Relaxed structures: In0.3125Ga0.6875As/In0.25Al0.75As0.125P0.875 on In0.25Ga0.75As(001)

Each layer is strained to the substrate's lattice, and an alloy is one quasirandom cell.

Bulk In0.25Al0.75As0.125P0.875, strained in its (001) plane (12 Al, 2 As, 4 In and 14 P atoms), relaxed in r2SCAN+rVV10:
32
Lattice="8.1459 0 0 0 8.1459 0 0 0 10.8071" pbc="T T T"
Al 4.095 0.006 0.708
In 8.125 0.019 0.716
Al 4.09 4.065 0.694
In 8.13 4.051 0.701
P 6.002 0 2.129
P 2.154 4.079 2.078
P 5.991 4.068 2.105
P 2.143 8.136 2.103
Al 2.133 2.048 3.363
Al 6.02 2.041 3.359
Al 2.087 6.092 3.4
Al 6.059 6.099 3.397
As 8.134 2.128 4.596
P 8.139 6.023 4.625
P 4.094 2.032 4.745
P 4.079 6.117 4.764
Al 4.128 4.065 6.028
Al 8.081 4.103 6.043
Al 4.092 0.014 6.064
In 8.123 8.125 6.082
As 2.046 3.98 7.328
P 2.15 0.096 7.412
P 6.087 4.081 7.419
P 5.99 8.142 7.5
Al 2.083 2.013 8.791
Al 6.065 2.048 8.758
In 2.094 6.129 8.798
Al 6.054 6.1 8.77
P 8.141 2.027 9.969
P 8.04 6.115 10.054
P 4.083 2.041 10.166
P 4.184 6.105 10.25

A superlattice of the two layers (18 Al, 27 As, 15 Ga, 15 In and 21 P atoms), relaxed in r2SCAN:
96
Lattice="8.1459 0 0 0 8.1459 0 0 0 33.6719" pbc="T T T"
In 0.035 4.132 0.744
In 0.042 8.085 0.735
Ga 4.036 4.103 0.763
In 4.036 8.128 0.764
As 6.019 4.168 2.191
As 2.122 4.082 2.32
As 6.12 8.047 2.278
As 2.031 8.142 2.409
Ga 2.048 2.056 3.75
In 6.105 2.056 3.708
Ga 6.09 6.088 3.692
Ga 2.055 6.093 3.751
As 4.099 6.106 5.127
As 8.12 6.091 5.097
As 0.083 2.045 5.21
As 3.995 2.036 5.224
Ga 4.079 4.101 6.547
Ga 8.14 4.102 6.541
Ga 8.14 8.109 6.544
Ga 4.078 8.114 6.55
As 6.112 4.069 7.947
As 2.034 4.169 7.884
As 2.045 8.043 7.909
As 6.098 0.001 7.972
In 2.048 2.048 9.379
Ga 6.096 2.053 9.377
Ga 2.047 6.089 9.356
Ga 6.1 6.091 9.359
As 0.012 6.105 10.709
As 8.046 2.033 10.829
As 4.061 6.02 10.762
As 4.17 2.133 10.885
Ga 4.079 4.117 12.319
In 4.075 8.11 12.318
In 0.004 4.109 12.374
In 0.005 8.102 12.372
As 5.992 4.189 13.827
As 2.16 4.072 13.865
As 6.087 8.033 13.923
As 2.068 0.006 13.96
Ga 2.108 2.058 15.318
In 6.045 2.06 15.326
Ga 2.094 6.092 15.298
Ga 6.048 6.088 15.352
As 0.013 6.078 16.607
As 0.104 2.062 16.69
As 4.052 6.11 16.808
As 3.974 2.033 16.911
Al 4.047 4.102 18.237
In 0.032 8.119 18.219
In 0.029 4.096 18.275
Al 4.042 8.113 18.26
P 5.987 4.092 19.604
P 6.014 8.122 19.603
P 2.165 4.1 19.675
P 2.135 8.115 19.689
Al 6.019 2.036 20.837
Al 2.134 2.046 20.911
Al 6.059 6.104 20.919
Al 2.087 6.095 20.986
As 8.117 2.13 22.105
P 8.125 6.024 22.164
P 4.112 2.028 22.257
P 4.096 6.121 22.306
Al 4.14 4.061 23.547
Al 4.101 0.019 23.585
Al 8.073 4.099 23.561
In 8.117 8.135 23.6
As 2.045 3.977 24.834
P 2.151 0.097 24.918
P 6.091 4.078 24.939
P 5.992 8.143 25.019
Al 2.084 2.01 26.295
Al 6.07 2.046 26.263
In 2.095 6.129 26.305
Al 6.06 6.101 26.278
P 8.139 2.015 27.467
P 8.038 6.129 27.565
P 4.09 2.045 27.655
P 4.191 6.103 27.75
Al 4.104 0.015 28.994
In 8.109 0.028 29.05
In 8.121 4.045 28.985
Al 4.098 4.059 28.995
P 2.142 4.07 30.34
P 2.167 0.005 30.378
P 6.002 4.057 30.408
P 5.969 0.016 30.462
Al 2.138 2.058 31.637
Al 2.089 6.09 31.628
Al 6.006 2.06 31.706
Al 6.049 6.087 31.689
P 0.022 6.105 32.823
As 0.018 2.039 32.879
P 4.039 6.013 33.007
P 4.049 2.14 33.065
